Relaxed structures: amorphous Ga95Mg5 oxide

A learned potential made each cell by melting and quenching, and DFT then relaxed it at 0 K.

A cell of the glass, with its volume free (Ga38Mg2O59), relaxed in r2SCAN+rVV10:
99
Lattice="10.6157 0 0 0 10.6157 0 0 0 10.6157" pbc="T T T"
O 8.603 4.805 0.065
Ga 10.491 4.929 0.204
O 10.228 6.75 0.206
Ga 6.001 0.653 0.253
O 6.136 2.506 0.253
O 10.187 9.762 0.526
O 8.709 1.547 0.556
O 3.196 2.288 0.702
O 4.672 7.836 0.711
Ga 0.704 8.241 0.722
O 5.003 5.059 0.908
Ga 4.628 3.276 1.065
O 7.867 8.324 1.127
Ga 10 0.701 1.472
O 1.887 7.027 1.587
O 2.456 9.734 1.673
Ga 6.122 8.287 1.82
O 6.264 0.036 1.95
O 0.319 4.667 2.042
Ga 3.394 7.93 2.146
O 0.827 1.554 2.209
O 6.467 6.609 2.64
O 10.384 8.01 2.556
O 7.686 2.995 2.714
Ga 0.594 6.392 2.8
Ga 8.799 8.815 2.78
O 8.979 0.063 2.921
Ga 7.483 1.198 2.854
O 4.423 3.607 2.897
Ga 5.096 5.356 2.867
Ga 1.995 0.284 3.045
Ga 0.531 3.174 3.088
O 4.808 8.798 3.085
O 3.63 1.056 3.43
O 3.636 6.411 3.418
Ga 4.988 10.459 3.81
O 7.686 8.476 4.222
O 6.38 0.941 4.337
Ga 3.654 2.7 4.268
Ga 8.033 3.853 4.304
O 9.857 3.119 4.396
Ga 7.094 6.668 4.399
O 1.38 9.998 4.438
O 1.838 3.058 4.459
O 6.164 4.819 4.471
O 8.677 5.638 4.531
O 0.879 6.153 4.57
Ga 2.657 6.359 5.019
O 4.443 10.002 5.543
O 4.716 2.772 5.814
Ga 0.473 3.177 5.817
Ga 9.949 6.061 5.897
O 5.85 6.833 5.898
O 3.008 7.905 5.928
Ga 2.429 9.756 5.895
O 7.619 3.098 6.031
Mg 8.203 9.218 6.009
Ga 6.513 1.521 6.074
Ga 5.114 4.789 6.073
O 3.303 5.079 6.139
O 9.654 7.884 6.22
Ga 4.836 8.357 6.285
O 8.013 0.474 6.483
O 0.337 4.717 6.738
O 2.537 0.831 6.836
O 0.054 1.909 7.047
Ga 3.896 1.928 7.343
O 6.673 8.728 7.286
O 8.461 5.832 7.364
O 1.19 9.402 7.39
O 5.522 1.051 7.62
Ga 7.689 4.18 7.562
Ga 8.957 1.488 7.655
O 5.994 4.919 7.695
Ga 6.881 6.831 7.688
Ga 10.529 8.089 7.826
Ga 0.984 0.529 7.973
Mg 2.077 5.004 7.987
O 1.199 6.818 8.087
O 4.239 8.739 8.065
O 3.111 3.22 8.342
Ga 5.639 9.941 8.458
O 9.788 0.183 8.627
Ga 2.712 7.765 8.595
O 8.168 2.829 8.707
O 3.572 6.167 9.032
O 9.034 8.149 9.023
O 6.678 6.774 9.584
O 1.646 0.954 9.671
O 1.019 4.109 9.722
O 7.06 10.318 9.679
Ga 8.829 9.818 9.824
Ga 2.204 2.727 9.874
O 4.515 0.022 9.985
O 1.958 8.763 9.979
Ga 4.931 6.339 10.2
Ga 8.382 6.905 10.418
Ga 2.787 10.351 10.532
Ga 7.914 3.091 10.614

A cell of the glass, with its volume free (Ga38Mg2O59), relaxed in r2SCAN+rVV10:
99
Lattice="10.525 0 0 0 10.525 0 0 0 10.525" pbc="T T T"
O 5.175 9.847 0.063
O 2.862 0.209 0.233
Mg 6.296 3.644 0.281
O 2.593 5.525 0.438
Ga 8.943 9.617 0.47
Ga 1.238 6.818 0.641
Ga 3.521 8.933 0.611
Ga 6.141 0.729 1.213
O 0.739 1.72 1.152
O 7.802 5.032 1.26
O 4.703 7.59 1.267
O 2.849 3.177 1.367
O 5.169 4.992 1.412
O 1.802 8.414 1.409
Ga 9.54 4.577 1.535
O 6.491 2.39 1.998
O 0.15 6.027 2.013
Ga 3.459 4.742 2.154
O 9.094 10.133 2.181
Ga 2.35 1.602 2.272
Ga 6.581 5.279 2.583
Mg 10.001 1.352 2.682
O 4.12 1.125 2.791
O 9.603 3.336 2.895
O 6.27 10.184 2.866
Ga 4.407 7.267 3.064
O 1.193 0.092 3.196
O 2.924 6.199 3.163
Ga 1.718 8.862 3.209
Ga 5.361 2.571 3.441
O 3.594 8.866 3.456
O 6.173 6.826 3.569
Ga 7.946 10.067 3.662
O 1.692 2.394 3.828
O 4.066 3.888 3.766
Ga 0.266 6.178 3.863
O 6.725 4.088 4.047
Ga 4.594 10.323 4.04
Ga 8.577 3.889 4.286
O 8.916 5.785 4.29
O 8.731 1.087 4.364
O 0.645 7.907 4.358
O 8.415 8.584 4.716
Ga 2.529 3.709 4.777
Ga 7.536 6.972 4.855
Ga 1.312 0.858 4.954
O 1.126 4.968 4.978
O 5.577 1.847 5.168
O 2.983 0.156 5.342
O 5.584 9.697 5.513
Ga 9.982 8.476 5.859
O 0.04 10.261 5.941
O 0.496 2.177 6.034
O 8.336 3.276 6.011
Ga 9.256 1.553 6.094
Ga 6.442 3.223 6.12
O 2.911 3.319 6.534
O 6.746 6.961 6.515
Ga 5.568 0.583 6.758
Ga 0.832 5.373 6.773
O 10.268 6.809 6.767
O 5.508 4.601 6.894
Ga 5.569 8.331 6.921
Ga 2.923 9.766 6.919
O 3.753 8.117 6.982
O 6.411 1.978 7.575
Ga 1.465 2.615 7.602
O 2.468 5.736 7.637
O 9.133 8.825 7.6
O 1.455 9.047 7.744
O 3.947 0.544 7.814
O 0.159 4.014 7.834
O 8.986 1.045 7.855
Ga 3.821 4.344 7.895
O 6.328 9.711 7.952
Ga 10.365 10.2 8
Ga 6.47 5.774 8.087
Ga 2.183 7.446 8.296
O 1.132 1.055 8.512
O 8.31 5.717 8.579
Ga 9.342 7.332 8.66
Ga 7.543 1.51 8.969
O 2.682 3.19 9.027
Ga 9.292 4.186 9.023
O 5.796 7.276 9.041
O 5.052 4.88 9.314
O 0.5 6.969 9.464
Ga 4.224 0.82 9.595
Ga 6.561 8.913 9.614
O 7.934 3.166 9.662
O 3.231 7.722 9.749
O 10.406 9.858 9.953
O 5.509 1.894 10.209
O 8.199 8.14 10.169
Ga 1.108 0.62 10.304
Ga 4.517 6.377 10.345
O 7.56 0.257 10.406
Ga 1.816 3.834 10.511
O 10.487 4.193 10.509

A cell of the glass, with its volume free (Ga38Mg2O59), relaxed in r2SCAN+rVV10:
99
Lattice="10.5613 0 0 0 10.5613 0 0 0 10.5613" pbc="T T T"
O 5.298 1.676 0.043
Ga 1.27 5.779 0.026
O 0.74 0.567 0.088
O 7.94 2.281 0.085
O 1.828 7.594 0.13
O 0.18 3.429 0.189
Ga 6.969 0.661 0.456
O 4.718 6.892 0.567
O 3.487 9.824 0.634
Ga 9.99 9.9 0.552
O 2.486 4.513 0.68
O 7.655 7.247 0.766
O 5.981 9.638 0.794
Ga 9.166 3.11 1.138
O 5.768 3.866 1.312
O 8.387 10.314 1.31
Ga 2.031 0.17 1.444
O 2.657 1.961 1.543
Ga 4.535 2.426 1.73
Ga 9.114 6.473 1.668
Ga 1.376 3.3 1.76
O 8.512 4.719 1.773
O 0.377 6.183 1.753
Ga 7.319 8.75 1.899
O 0.598 9.427 1.954
Ga 1.483 7.75 2.167
Ga 4.674 9.872 2.232
O 10.163 2.17 2.383
Ga 4.708 6.818 2.546
O 5.335 0.972 2.647
Ga 6.984 4.294 2.766
O 2.947 6.866 2.814
O 8.827 7.952 2.776
O 5.654 8.421 2.987
O 2.907 10.128 3.075
O 7.377 2.447 3.224
O 1.432 4.087 3.412
O 5.739 5.598 3.463
O 4.298 3.102 3.587
Ga 8.999 1.6 3.697
O 8.511 10.413 3.93
O 0.791 7.687 3.964
Ga 9.93 8.963 3.988
Ga 5.791 2.041 4.217
Ga 1.073 5.855 4.172
O 7.833 4.632 4.498
Ga 2.817 3.502 4.638
Ga 2.201 10.547 4.692
O 0.404 10.294 4.988
O 6.106 0.572 5.297
O 2.379 1.758 5.315
Ga 6.116 5.135 5.267
O 10.125 5.579 5.287
O 9.655 2.208 5.365
O 2.346 5.223 5.354
O 8.811 8.427 5.409
Ga 7.593 9.877 5.485
Ga 9.145 3.978 5.649
O 5.858 3.334 5.712
O 3.293 9.589 5.913
Ga 8.876 6.744 5.991
O 7.108 6.272 6.325
Ga 4.916 10.308 6.416
Ga 10.285 0.741 6.525
O 4.621 6.106 6.521
O 6.223 9.01 6.608
O 3.44 3.51 6.815
O 8.554 0.028 6.95
Ga 2.993 5.399 7.039
Ga 2.642 1.811 7.228
Ga 5.825 7.284 7.192
Ga 5.223 2.971 7.422
O 9.138 4.188 7.438
O 1.416 0.356 7.464
O 1.247 7.821 7.518
Ga 2.311 9.251 7.505
O 4.416 1.095 7.645
O 8.914 7.154 7.852
Ga 8.042 1.347 8.272
O 9.867 1.678 8.262
O 6.841 2.687 8.258
Mg 7.866 8.93 8.553
Ga 8.753 5.395 8.663
O 3.774 9.042 8.668
O 2.368 5.483 8.759
Ga 10.523 7.65 8.758
O 6.284 7.7 8.888
O 2.209 2.474 8.954
O 4.839 3.976 9.049
O 7.028 0.059 9.175
Mg 4.853 0.043 9.532
Ga 0.538 2.013 9.542
Ga 3.115 3.978 9.581
O 9.612 9.01 9.58
O 7.268 5.041 9.705
O 10.205 6.051 9.731
Ga 6.352 3.346 10.073
Ga 6.339 6.534 10.278
Ga 3.541 8.137 10.297

A cell of the glass, with its volume free (Ga38Mg2O59), relaxed in r2SCAN+rVV10:
99
Lattice="10.5012 0 0 0 10.5012 0 0 0 10.5012" pbc="T T T"
O 10.309 0.406 0.068
O 5.208 4.38 0.204
Ga 9.752 4.226 0.376
O 4.675 7.413 0.462
O 9.426 8.375 0.559
O 2.101 7.788 0.695
O 7.008 6.655 0.785
Ga 0.67 1.836 1.035
Ga 5.702 2.756 0.96
O 2.435 1.128 1.066
Ga 8.743 6.765 1.342
Ga 5.351 5.904 1.404
Ga 9.639 10.002 1.548
O 0.673 3.645 1.63
O 7.291 2.619 1.839
Ga 6.361 9.384 1.805
O 8.951 4.974 1.946
O 3.703 5.662 2.345
Ga 2.503 7.043 2.317
O 4.657 10.015 2.284
O 7.886 10.324 2.298
O 4.451 2.647 2.372
Ga 3.617 1.035 2.502
O 0.623 9.252 2.503
O 10.227 1.188 2.567
O 0.827 6.339 2.699
O 6.016 4.905 2.851
Ga 7.716 4.205 3.044
O 8.707 7.658 3.014
Ga 0.841 4.537 3.222
O 6.034 8.107 3.226
Ga 7.494 1.383 3.284
Ga 4.284 4.213 3.471
Ga 10.43 7.91 3.61
Ga 0.754 0.272 3.825
O 2.663 0.431 3.949
O 2.97 8.01 3.903
Ga 4.548 9.023 3.918
O 2.493 3.915 4.046
O 8.205 2.852 4.244
O 6.008 0.993 4.278
Ga 7.39 7.424 4.303
O 7.932 5.625 4.583
O 10.43 9.461 4.843
O 0.03 4.058 4.872
O 5.173 4.071 5.175
O 0.315 7.013 5.189
O 0.692 1.583 5.277
Ga 9.471 2.293 5.517
Ga 1.932 7.84 5.499
O 8.374 0.663 5.624
Ga 1.716 3.149 5.551
O 4.765 9.72 5.619
Ga 3.234 0.278 5.741
Ga 6.591 5.106 5.788
Mg 9.636 5.544 5.771
O 7.88 8.383 5.835
O 5.821 6.812 5.947
Ga 6.507 0.584 6.008
Ga 9.24 9.627 6.194
O 3.297 2.031 6.281
O 2.136 9.464 6.421
O 2.636 6.544 6.528
Ga 4.774 3.047 6.682
O 7.807 4.65 7.077
O 6.294 2.127 7.171
O 1.692 4.041 7.218
Mg 4.361 6.305 7.205
Ga 6.5 8.14 7.167
O 9.511 2.451 7.397
O 10.17 5.873 7.611
O 6.523 9.984 7.609
O 4.824 4.501 7.793
Ga 1.48 5.947 7.837
O 9.931 9.779 7.887
Ga 7.86 3.019 8.136
Ga 1.415 9.683 8.125
O 1.234 1.018 8.364
O 4.941 7.718 8.421
Ga 1.369 2.821 8.51
O 7.524 7.239 8.527
Ga 8.652 5.767 8.634
O 1.363 7.883 8.737
Ga 9.778 0.96 8.828
O 2.827 5.844 9.208
O 3.099 9.786 9.225
Ga 6.539 0.317 9.291
O 7.974 1.434 9.251
O 3.061 2.735 9.343
Ga 3.924 4.369 9.404
O 8.249 4.212 9.602
Ga 3.319 7.861 9.707
Ga 3.35 0.959 9.947
O 0.126 2.87 9.874
Ga 6.244 7.624 9.868
O 5.226 1.33 10.257
O 9.945 6.047 10.302
Ga 0.463 7.647 10.367
O 6.591 9.374 10.465

A cell of the glass, with its volume free (Ga38Mg2O59), relaxed in r2SCAN+rVV10:
99
Lattice="10.6201 0 0 0 10.6201 0 0 0 10.6201" pbc="T T T"
O 3.298 4.483 0.004
O 9.514 6.986 0.207
O 1.487 6.886 0.387
Ga 3.172 7.715 0.638
O 9.728 1.118 0.657
Ga 1.556 4.912 0.688
Ga 7.423 3.544 0.756
O 6.96 5.378 0.853
Ga 4.43 3.459 1.033
Ga 3.993 0.268 1.18
O 1.013 3.18 1.162
O 2.798 9.481 1.238
O 4.428 6.843 1.506
O 10.524 9.206 1.462
O 7.415 9.533 1.744
O 3.608 1.975 1.762
Ga 0.064 7.197 1.861
O 0.527 5.433 2.248
O 8.1 2.787 2.278
Ga 5.825 5.96 2.305
O 1.075 0.879 2.463
O 5.092 4.231 2.549
Ga 1.971 2.396 2.572
Ga 1.497 9.742 2.577
Mg 9.8 1.671 2.677
Ga 9 9.302 2.742
O 4.97 10.517 2.73
O 9.173 7.448 2.933
O 1.34 7.957 3.169
Ga 6.233 9.267 3.333
O 2.548 3.902 3.472
O 7.324 5.327 3.568
O 5.975 7.409 3.604
O 9.571 0.081 3.803
Ga 7.516 3.534 3.86
Ga 0.87 4.669 3.864
O 0.045 3.025 4.08
Ga 7.886 6.99 4.196
Ga 4.315 3.765 4.264
O 2.368 10.032 4.306
Ga 4 0.218 4.363
O 7.804 8.992 4.391
O 5.97 3.042 4.765
O 3.694 1.93 4.947
Ga 1.622 8.454 4.958
O 5.209 9.606 5.078
O 8.366 2.501 5.205
O 4.123 5.333 5.282
Mg 4.793 7.351 5.258
O 0.89 5.787 5.351
Ga 9.236 10.002 5.501
O 10.498 8.571 5.633
Ga 10.154 2.549 5.837
O 8.464 6.459 5.895
O 2.942 7.665 5.936
Ga 2.596 5.869 6.189
Ga 6.853 2.524 6.377
Ga 10.185 6.832 6.365
O 10.219 0.744 6.596
O 1.648 2.594 6.713
Ga 6.017 9.946 6.708
Ga 3.475 1.959 6.808
O 5.994 7.467 6.819
O 7.868 10.047 6.831
O 5.621 1.223 7.068
O 10.037 3.998 7.119
O 6.964 4.204 7.182
Ga 7.043 6.029 7.195
O 2.789 0.288 7.343
Ga 1.048 0.838 7.801
O 2.522 5.028 7.813
O 8.093 2.128 7.889
O 0.479 7.095 7.873
Ga 1.051 3.837 8.062
O 4.979 9.449 8.091
Ga 8.335 0.41 8.348
O 4.216 2.866 8.315
Ga 8.529 3.938 8.279
O 8.309 5.873 8.613
Ga 5.216 7.697 8.689
O 5.356 5.839 8.76
Ga 4.018 4.644 8.862
Ga 3.231 9.86 8.866
O 0.625 2.221 9.004
Ga 5.438 1.579 9.129
O 1.271 10.173 9.261
Ga 0.144 6.6 9.528
O 3.506 8.091 9.483
O 9.057 9.737 9.508
O 6.855 0.428 9.569
O 0.541 4.766 9.69
O 6.702 7.97 9.935
O 4.127 0.507 10.002
O 8.775 3.581 10.131
Ga 7.803 6.495 10.285
Ga 10.361 2.674 10.538
Ga 7.417 9.573 10.515
Ga 10.547 10.252 10.532
O 5.84 2.855 10.594

A cell of the glass, with its volume free (Ga38Mg2O59), relaxed in r2SCAN+rVV10:
99
Lattice="10.5242 0 0 0 10.5242 0 0 0 10.5242" pbc="T T T"
O 0.192 2.127 0.104
O 5.294 3.827 0.388
O 8.512 3.215 0.46
Ga 9.091 1.406 0.744
O 10.122 5.534 0.724
O 1.913 7.113 0.655
O 7.117 6.296 0.828
Ga 8.859 6.936 0.845
O 2.799 9.865 0.8
O 4.562 6.635 1.19
Ga 6.309 10.136 1.292
O 2.541 2.292 1.488
Ga 3.301 8.14 1.514
O 7.103 1.263 1.608
O 7.603 8.746 1.586
Ga 4.379 3.155 1.841
O 3.005 4.649 2.001
Ga 0.796 6.493 2.045
Ga 6.151 7.479 1.976
O 4.989 9.025 1.991
O 9.69 0.268 2.09
Ga 2.867 0.574 2.148
O 9.757 7.535 2.423
O 4.526 1.321 2.677
Ga 8.969 9.211 2.888
Ga 1.924 3.52 2.956
Ga 4.124 5.705 3.005
O 2.193 7.741 3.049
O 5.291 4.226 3.121
O 0.357 2.657 3.243
Ga 7.193 1.324 3.45
O 0.721 5.117 3.365
O 1.803 0.135 3.569
O 5.442 6.917 3.643
Ga 10.461 0.918 3.763
O 8.072 4.767 3.788
Ga 9.593 3.837 3.937
O 7.458 10.031 3.877
O 8.746 1.989 4.184
Ga 1.306 8.859 4.249
O 3.104 2.997 4.422
O 10.113 9.645 4.392
Ga 6.557 4.079 4.485
Ga 4.279 1.417 4.602
O 6.072 2.197 4.687
O 3.151 5.716 4.744
O 4.92 10.076 4.956
Ga 1.26 5.586 5.135
O 0.485 7.222 5.307
Ga 5.295 6.892 5.452
Ga 6.676 9.721 5.521
Ga 3.706 4.201 5.748
O 10.273 4.388 5.696
O 5.529 5.055 5.848
O 3.078 0.97 6.069
O 10.432 1.611 6.137
Mg 8.472 1.79 6.135
O 6.726 7.928 6.057
O 1.889 9.201 6.063
Ga 3.733 9.636 6.309
O 7.687 3.615 6.467
O 4.062 7.738 6.557
O 7.247 0.442 6.733
O 2.038 4.486 6.791
Mg 1.155 0.361 6.888
Ga 0.653 7.955 6.949
Ga 0.634 3.079 7.045
O 4.472 3.133 7.116
Ga 8.957 4.866 7.056
O 8.847 6.593 7.494
Ga 6.191 3.606 7.592
Ga 3.639 1.626 7.781
Ga 7.284 7.452 7.814
O 4.534 10.388 7.872
O 1.711 1.915 8.113
O 0.306 9.403 8.101
O 9.952 3.887 8.301
O 1.238 6.765 8.259
Ga 4.142 7.411 8.366
O 7.747 9.082 8.408
Ga 6.825 0.257 8.602
Ga 2.192 5.18 8.583
O 6.482 2.111 8.765
O 3.913 5.662 8.9
O 6.751 4.721 8.973
O 5.861 7.264 8.994
O 2.976 8.622 9.143
Ga 9.312 9.497 9.195
O 8.542 0.531 9.722
O 3.585 1.499 9.696
Ga 1.222 7.954 9.726
Ga 3.93 10.171 9.755
O 1.605 4.124 9.899
Ga 1.946 2.292 10.118
O 5.754 10.186 10.087
Ga 6.88 3.209 10.215
Ga 10.169 3.947 10.231
Ga 5.542 5.692 10.198
O 9.929 8.146 10.259
